Relaxed surfaces of Ge11Si6 (R-3m)

Miller indices refer to the conventional cell with roughly a = 10.6 Å, c = 26.1 Å. A slab's termination, or an adsorbate's site, needn't be the most stable one. Unless it was free, the lattice is the bulk crystal's, which may come from another functional.

A (0001) slab (22 Ge and 12 Si atoms), relaxed in r2SCAN:
34
Lattice="10.6246 0 0 -5.3123 9.2011 0 0 0 20.2835" pbc="T T F"
Ge -1.15 3.067 7.194
Ge 1.15 3.067 7.194
Ge -3.231 6.672 7.194
Ge 3.231 6.672 7.194
Ge -2.081 8.663 7.194
Ge 2.081 8.663 7.194
Si 1.954 1.128 8.217
Si 8.671 1.128 8.217
Si -1.954 5.006 8.218
Si 1.954 5.006 8.218
Si 5.312 6.945 8.217
Si 0 8.39 8.218
Ge 0 0 8.925
Ge 0 6.134 8.926
Ge 5.312 0.629 10.142
Ge 3.201 1.848 10.141
Ge 7.424 1.848 10.141
Ge 3.201 4.286 10.142
Ge 7.424 4.286 10.142
Ge 5.312 5.505 10.141
Ge 0 0 11.358
Ge 0 6.134 11.359
Si 1.954 1.128 12.066
Si 8.671 1.128 12.066
Si -1.954 5.006 12.067
Si 1.954 5.006 12.067
Si 5.312 6.945 12.066
Si 0 8.39 12.067
Ge -1.15 3.067 13.09
Ge 1.15 3.067 13.09
Ge -3.231 6.672 13.09
Ge 3.231 6.672 13.09
Ge -2.081 8.664 13.09
Ge 2.081 8.664 13.09

A (0001) slab with H added as an adsorbate (22 Ge, 1 H and 12 Si atoms), relaxed in r2SCAN with the first 20 atoms held:
35
Lattice="10.6246 0 0 -5.3123 9.2011 0 0 0 20.2835" pbc="T T F"
Ge -1.15 3.067 5.944
Ge 1.15 3.067 5.944
Ge -3.231 6.672 5.944
Ge 3.231 6.672 5.944
Ge -2.081 8.663 5.944
Ge 2.081 8.663 5.944
Si 1.954 1.128 6.967
Si 8.671 1.128 6.967
Si -1.954 5.006 6.968
Si 1.954 5.006 6.968
Si 5.312 6.945 6.967
Si 0 8.39 6.968
Ge 0 0 7.675
Ge 0 6.134 7.676
Ge 5.312 0.629 8.892
Ge 3.201 1.848 8.891
Ge 7.424 1.848 8.891
Ge 3.201 4.286 8.892
Ge 7.424 4.286 8.892
Ge 5.312 5.505 8.891
Ge 10.574 0.007 10.106
Ge 0.019 6.181 10.108
Si 1.979 1.067 10.823
Si -1.914 4.953 10.824
Si 2.035 5.112 10.829
Si 5.18 6.927 10.828
Si 8.647 1.21 10.874
Si -0.059 8.452 10.875
Ge 0.934 3.104 11.529
Ge -3.155 6.877 11.529
Ge 2.031 8.751 12.031
Ge -1.343 3.094 12.28
Ge 3.275 6.595 12.287
Ge -2.009 8.844 12.28
H 7.04 0.072 13.446

A (0001) slab (22 Ge and 12 Si atoms), relaxed in r2SCAN with the first 20 atoms held:
34
Lattice="10.6246 0 0 -5.3123 9.2011 0 0 0 20.2835" pbc="T T F"
Ge -1.15 3.067 5.944
Ge 1.15 3.067 5.944
Ge -3.231 6.672 5.944
Ge 3.231 6.672 5.944
Ge -2.081 8.663 5.944
Ge 2.081 8.663 5.944
Si 1.954 1.128 6.967
Si 8.671 1.128 6.967
Si -1.954 5.006 6.968
Si 1.954 5.006 6.968
Si 5.312 6.945 6.967
Si 0 8.39 6.968
Ge 0 0 7.675
Ge 0 6.134 7.676
Ge 5.312 0.629 8.892
Ge 3.201 1.848 8.891
Ge 7.424 1.848 8.891
Ge 3.201 4.286 8.892
Ge 7.424 4.286 8.892
Ge 5.312 5.505 8.891
Ge 0 0 10.103
Ge 0 6.134 10.104
Si 2.022 1.055 10.843
Si 8.699 1.222 10.841
Si -1.925 4.911 10.844
Si 2.022 5.08 10.843
Si 5.214 6.923 10.842
Si -0.096 8.413 10.842
Ge 0.951 3.067 11.572
Ge -3.132 6.844 11.572
Ge 2.182 8.488 11.572
Ge -1.346 3.066 12.347
Ge 3.33 6.5 12.35
Ge -1.983 8.833 12.347
